Relaxed point defects in TiTaC2 (P4/mmm)

Each is one defect in a periodic cell, named by the atoms that it adds and removes. Nearby atoms may have rearranged, and its site needn't be the most stable one. Unless it was free, the lattice is the bulk crystal's, which may come from another functional.

O in place of one C atom (C33OTa17Ti17), relaxed in r2SCAN:
68
Lattice="3.1152 0 8.7829 6.2303 -6.2303 -4.3915 9.3455 3.1152 0" pbc="T T T"
Ta 10.896 -4.676 -2.186
C 3.115 -3.116 -2.196
C 6.237 -3.122 -2.208
C 9.336 -3.124 -2.207
C 12.461 -3.116 -2.196
C 15.584 -3.104 -2.209
Ta 10.906 -1.551 -2.181
Ta 14.024 -1.558 -2.198
Ta 7.782 -4.669 -2.076
C 7.784 -4.675 -0.01
C 10.907 -4.671 0.01
Ti 6.203 -3.094 0.007
Ti 9.345 -3.079 -0.004
Ti 12.475 -3.102 -0.011
Ti 15.561 -3.129 0.011
C 7.79 -1.554 0.003
C 10.903 -1.551 -0.003
C 14.012 -1.558 0.003
C 4.661 -1.548 0.002
Ti 3.184 -0.061 0.001
Ti 6.256 0.019 0.001
Ti 9.344 -0.002 0
Ti 12.444 -0.015 -0.001
C 7.794 1.568 0
C 10.903 1.572 0
Ti 9.278 3.055 -0.006
Ta 10.908 -4.676 2.076
Ta 7.795 -4.67 2.186
C 6.231 -3.115 2.195
C 9.352 -3.124 2.207
C 12.453 -3.126 2.209
C 15.575 -3.114 2.196
Ta 4.679 -1.566 2.201
Ta 10.901 -1.567 2.198
Ta 14.017 -1.554 2.18
Ta 7.782 -1.55 2.19
C 3.108 0.009 2.185
C 6.23 0 2.196
C 9.346 0 2.195
C 12.46 0 2.197
Ta 7.789 1.554 2.211
Ta 10.905 1.567 2.193
C 7.801 -4.674 4.392
O 10.903 -4.673 4.391
C 14.006 -4.672 4.391
Ti 6.204 -3.134 4.391
Ti 9.277 -3.054 4.39
Ti 12.528 -3.055 4.397
Ti 15.576 -3.115 4.391
C 4.67 -1.561 4.388
C 7.8 -1.568 4.39
C 10.903 -1.572 4.391
C 14.012 -1.568 4.391
Ti 3.116 -0.036 4.395
Ti 6.257 -0.021 4.385
Ti 9.362 0.015 4.392
Ti 12.462 0.002 4.392
C 7.794 1.558 4.388
C 10.903 1.551 4.394
Ta 7.788 -1.558 6.587
Ta 10.902 -1.566 6.581
Ta 4.673 -1.549 6.593
C 3.125 0.009 6.598
C 6.223 0.007 6.6
C 9.346 0.001 6.588
C 12.461 0 6.587
Ta 7.782 1.558 6.59
Ta 10.9 1.551 6.573

P in place of one C atom (C33PTa17Ti17), relaxed in r2SCAN:
68
Lattice="3.1152 0 8.7829 6.2303 -6.2303 -4.3915 9.3455 3.1152 0" pbc="T T T"
Ta 10.908 -4.674 -2.199
C 3.117 -3.113 -2.193
C 6.228 -3.112 -2.183
C 9.348 -3.11 -2.187
C 12.461 -3.114 -2.199
C 15.573 -3.118 -2.181
Ta 7.788 -1.552 -2.19
Ta 14.012 -1.559 -2.184
Ta 10.907 -1.549 -2.182
Ta 7.782 -4.671 -2.015
C 7.788 -4.677 0.05
C 10.903 -4.668 -0.05
Ti 6.211 -3.103 0.018
Ti 9.344 -3.078 0
Ti 12.474 -3.1 -0.014
Ti 15.562 -3.13 0.014
C 4.688 -1.581 0.002
C 7.789 -1.552 0.001
C 10.905 -1.551 -0.003
C 14.016 -1.558 0.004
Ti 3.221 -0.102 0.002
Ti 6.248 0.008 0.003
Ti 9.345 -0.003 0.002
Ti 12.448 -0.014 0.002
C 7.767 1.536 -0.001
C 10.902 1.548 0
Ti 9.241 3.013 0
Ta 10.909 -4.675 2.015
Ta 7.783 -4.671 2.199
C 6.232 -3.114 2.201
C 9.343 -3.111 2.188
C 12.464 -3.112 2.181
C 15.575 -3.116 2.199
Ta 4.68 -1.569 2.202
Ta 10.901 -1.553 2.188
Ta 14.019 -1.553 2.18
Ta 7.78 -1.547 2.189
C 3.118 -0.005 2.204
C 6.228 -0.001 2.191
C 9.345 0 2.195
C 12.461 0 2.197
Ta 7.787 1.553 2.211
Ta 10.905 1.553 2.203
C 7.781 -4.673 4.403
P 10.903 -4.673 4.391
Ti 6.213 -3.123 4.389
Ti 15.576 -3.115 4.391
Ti 9.24 -3.013 4.39
Ti 12.565 -3.013 4.391
C 4.671 -1.563 4.39
C 7.772 -1.534 4.39
C 10.904 -1.548 4.391
C 14.039 -1.536 4.392
Ti 3.117 -0.037 4.392
Ti 6.249 -0.013 4.373
Ti 9.358 0.014 4.389
Ti 12.461 0.003 4.389
C 7.79 1.558 4.388
C 10.901 1.551 4.394
Ta 4.673 -1.563 6.582
Ta 7.788 -1.558 6.587
C 3.113 -0.005 6.579
C 6.232 -0.003 6.575
C 9.344 -0.002 6.585
C 12.461 0 6.587
Ta 10.899 1.549 6.573
Ta 7.794 1.559 6.575
C 7.795 1.557 8.771

Si in place of one C atom (C33SiTa17Ti17), relaxed in r2SCAN:
68
Lattice="3.1152 0 8.7829 6.2303 -6.2303 -4.3915 9.3455 3.1152 0" pbc="T T T"
Ta 10.902 -4.674 -2.206
C 3.116 -3.115 -2.193
C 6.226 -3.109 -2.179
C 9.351 -3.106 -2.183
C 12.462 -3.114 -2.197
C 15.569 -3.122 -2.177
Ta 7.788 -1.558 -2.191
Ta 10.906 -1.551 -2.183
Ta 14.018 -1.558 -2.188
Ta 7.785 -4.673 -2.013
C 10.905 -4.668 -0.053
Ti 6.214 -3.106 0.016
Ti 9.346 -3.079 0
Ti 12.476 -3.098 -0.012
Ti 15.56 -3.132 0.012
C 4.691 -1.583 0.003
C 7.788 -1.55 0
C 14.016 -1.557 0.002
C 10.905 -1.55 -0.001
Ti 3.224 -0.11 0.001
Ti 6.245 0.006 0.002
Ti 9.349 -0.005 0
Ti 12.448 -0.013 0.002
C 7.765 1.533 0
C 10.903 1.541 0
Ti 9.237 3.006 0.001
C 7.786 -4.677 0.053
Ta 10.906 -4.673 2.013
Ta 7.789 -4.672 2.206
C 6.231 -3.114 2.199
C 9.34 -3.106 2.182
C 12.467 -3.108 2.177
C 15.575 -3.117 2.197
Ta 4.678 -1.563 2.205
Ta 7.783 -1.552 2.186
Ta 10.901 -1.556 2.191
Ta 14.02 -1.554 2.182
C 3.12 -0.009 2.209
C 6.229 -0.001 2.192
C 9.346 0 2.195
C 12.46 0 2.196
Ta 7.786 1.554 2.21
Ta 10.905 1.556 2.2
C 7.775 -4.673 4.401
Si 10.903 -4.673 4.391
Ti 6.216 -3.121 4.389
Ti 15.576 -3.115 4.391
Ti 9.237 -3.005 4.39
Ti 12.569 -3.006 4.391
C 4.673 -1.565 4.392
C 7.769 -1.532 4.389
C 10.903 -1.541 4.391
C 14.041 -1.533 4.392
Ti 3.114 -0.036 4.392
Ti 6.247 -0.009 4.376
Ti 9.358 0.013 4.39
Ti 12.457 0.005 4.392
C 10.901 1.55 4.393
C 7.79 1.557 4.389
Ta 4.673 -1.557 6.582
Ta 7.788 -1.558 6.587
C 3.109 -0.009 6.574
C 6.235 -0.006 6.57
C 9.345 -0.001 6.585
C 12.461 0 6.587
Ta 7.788 1.558 6.579
Ta 10.9 1.551 6.575
C 7.8 1.558 8.773

Se in place of one C atom (C33SeTa17Ti17), relaxed in r2SCAN:
68
Lattice="3.1152 0 8.7829 6.2303 -6.2303 -4.3915 9.3455 3.1152 0" pbc="T T T"
Ta 10.903 -4.675 -2.207
C 3.118 -3.112 -2.192
C 6.233 -3.116 -2.185
C 9.343 -3.112 -2.193
C 12.462 -3.113 -2.201
C 15.576 -3.115 -2.184
Ta 7.788 -1.557 -2.195
Ta 14.017 -1.56 -2.183
Ta 10.913 -1.542 -2.177
Ta 7.778 -4.669 -1.938
C 10.901 -4.665 -0.075
Ti 6.207 -3.098 0.027
Ti 9.345 -3.057 -0.004
Ti 12.482 -3.093 -0.025
Ti 15.554 -3.137 0.025
C 4.697 -1.595 0.003
C 7.792 -1.553 0.004
C 14.014 -1.559 0.008
C 10.905 -1.548 -0.005
Ti 3.272 -0.15 -0.001
Ti 6.259 0.009 0
Ti 9.343 -0.01 0.001
Ti 12.445 -0.025 0.001
C 7.754 1.523 -0.001
C 10.903 1.55 0.001
Ti 9.191 2.963 -0.002
C 7.79 -4.68 0.075
Ta 10.913 -4.676 1.938
Ta 7.787 -4.671 2.207
C 6.234 -3.113 2.203
C 9.348 -3.114 2.194
C 12.46 -3.116 2.184
C 15.574 -3.117 2.201
Ta 4.686 -1.575 2.205
Ta 10.901 -1.557 2.191
Ta 7.775 -1.54 2.186
Ta 14.022 -1.549 2.176
C 3.113 -0.002 2.198
C 6.227 -0.002 2.188
C 9.344 0 2.194
C 12.462 0 2.198
Ta 7.784 1.549 2.216
Ta 10.905 1.557 2.2
C 7.786 -4.672 4.41
Se 10.903 -4.673 4.391
Ti 6.202 -3.124 4.392
Ti 15.576 -3.115 4.391
Ti 9.188 -2.965 4.392
Ti 12.615 -2.963 4.393
C 4.669 -1.562 4.387
C 7.764 -1.52 4.388
C 10.903 -1.55 4.391
C 14.052 -1.523 4.392
Ti 3.115 -0.058 4.395
Ti 6.254 -0.017 4.364
Ti 9.361 0.025 4.39
Ti 12.463 0.01 4.391
C 10.901 1.548 4.396
C 7.792 1.559 4.383
Ta 4.672 -1.558 6.587
Ta 7.788 -1.558 6.587
C 3.117 -0.003 6.584
C 6.228 0.001 6.577
C 9.343 -0.003 6.583
C 12.461 0 6.587
Ta 10.893 1.542 6.568
Ta 7.789 1.56 6.575
C 7.79 1.556 8.765

F in place of one C atom (C33FTa17Ti17), relaxed in r2SCAN:
68
Lattice="3.1152 0 8.7829 6.2303 -6.2303 -4.3915 9.3455 3.1152 0" pbc="T T T"
Ta 10.887 -4.674 -2.199
C 3.119 -3.114 -2.194
C 6.245 -3.124 -2.209
C 9.337 -3.124 -2.21
C 12.465 -3.114 -2.194
C 15.589 -3.1 -2.21
Ta 7.79 -1.579 -2.208
Ta 14.041 -1.555 -2.203
Ta 10.915 -1.541 -2.172
Ta 7.784 -4.669 -1.985
C 7.788 -4.675 0.012
C 10.911 -4.667 -0.01
Ti 6.196 -3.087 0.016
Ti 9.352 -3.052 -0.004
Ti 12.491 -3.086 -0.021
Ti 15.553 -3.14 0.024
C 4.674 -1.559 0.005
C 14.016 -1.558 0.005
C 7.794 -1.549 0.004
C 10.908 -1.544 -0.001
Ti 3.253 -0.123 0.006
Ti 6.274 0.021 0
Ti 9.35 -0.007 -0.001
Ti 12.442 -0.025 0.001
C 7.788 1.558 0.001
C 10.907 1.578 0.002
Ti 9.22 2.992 -0.006
Ta 10.912 -4.673 1.987
Ta 7.812 -4.668 2.202
C 6.235 -3.113 2.197
C 9.359 -3.124 2.213
C 12.454 -3.126 2.213
C 15.578 -3.113 2.197
Ta 4.686 -1.565 2.213
Ta 10.904 -1.574 2.206
Ta 7.781 -1.546 2.18
Ta 14.027 -1.547 2.174
C 3.109 0.013 2.181
C 6.233 0.002 2.197
C 9.349 0.002 2.195
C 12.464 0.002 2.199
Ta 7.787 1.551 2.221
Ta 10.91 1.578 2.189
C 7.81 -4.671 4.397
F 10.909 -4.67 4.393
C 14.004 -4.671 4.389
Ti 6.193 -3.132 4.394
Ti 15.579 -3.113 4.393
Ti 9.215 -2.988 4.389
Ti 12.594 -2.988 4.4
C 4.674 -1.562 4.39
C 7.794 -1.553 4.389
C 10.906 -1.573 4.392
C 14.026 -1.554 4.393
Ti 3.116 -0.059 4.398
Ti 6.271 -0.024 4.378
Ti 9.372 0.029 4.393
Ti 12.464 0.011 4.395
C 10.905 1.548 4.395
C 7.797 1.561 4.389
Ta 7.791 -1.556 6.589
Ta 4.678 -1.532 6.602
C 3.131 0.012 6.604
C 6.223 0.013 6.603
C 9.349 0.003 6.588
C 12.464 0.002 6.589
Ta 10.899 1.545 6.566
Ta 7.772 1.559 6.597

N in place of one C atom (C33NTa17Ti17), relaxed in r2SCAN:
68
Lattice="3.1152 0 8.7829 6.2303 -6.2303 -4.3915 9.3455 3.1152 0" pbc="T T T"
C 10.899 -4.67 -4.39
Ta 7.789 -4.669 -2.158
Ta 10.908 -4.672 -2.185
C 3.119 -3.113 -2.195
C 6.237 -3.116 -2.201
C 9.345 -3.118 -2.199
C 12.464 -3.114 -2.195
C 15.583 -3.108 -2.201
Ta 7.792 -1.555 -2.194
Ta 10.907 -1.554 -2.189
Ta 14.02 -1.556 -2.193
C 7.791 -4.671 -0.011
C 10.908 -4.67 0.014
Ti 6.223 -3.104 0.004
Ti 9.348 -3.102 0.001
Ti 12.468 -3.11 -0.001
Ti 15.576 -3.116 0.003
C 7.792 -1.554 0.003
C 10.906 -1.554 0
C 14.019 -1.556 0.002
C 4.67 -1.548 0.001
Ti 3.133 -0.01 0.002
Ti 6.242 0.01 0.004
Ti 9.348 0.004 0.002
Ti 12.458 -0.002 0.001
C 7.796 1.567 0.001
C 10.906 1.569 0.001
Ti 9.335 3.107 0
Ta 7.79 -4.67 2.187
Ta 10.909 -4.672 2.161
C 6.235 -3.113 2.197
C 9.352 -3.118 2.202
C 12.46 -3.119 2.204
C 15.579 -3.112 2.198
Ta 4.678 -1.56 2.198
Ta 7.789 -1.552 2.196
Ta 10.906 -1.556 2.196
Ta 14.02 -1.555 2.191
C 3.116 0.007 2.192
C 6.233 0.002 2.198
C 9.349 0.002 2.197
C 12.464 0.002 2.197
Ta 7.793 1.56 2.203
Ta 10.907 1.561 2.198
C 7.8 -4.671 4.393
N 10.907 -4.671 4.393
Ti 6.226 -3.121 4.39
Ti 9.335 -3.102 4.392
Ti 12.479 -3.102 4.394
Ti 15.58 -3.113 4.393
C 4.676 -1.557 4.391
C 7.799 -1.563 4.393
C 10.907 -1.565 4.393
C 14.017 -1.563 4.393
Ti 3.12 -0.009 4.393
Ti 6.245 -0.007 4.39
Ti 9.355 0.006 4.393
Ti 12.465 0 4.392
C 7.794 1.56 4.392
C 10.907 1.558 4.394
Ta 4.676 -1.557 6.588
Ta 7.791 -1.556 6.588
C 3.123 0.007 6.593
C 6.231 0.005 6.595
C 9.349 0.002 6.589
C 12.464 0.002 6.589
Ta 7.793 1.56 6.587
Ta 10.907 1.558 6.583
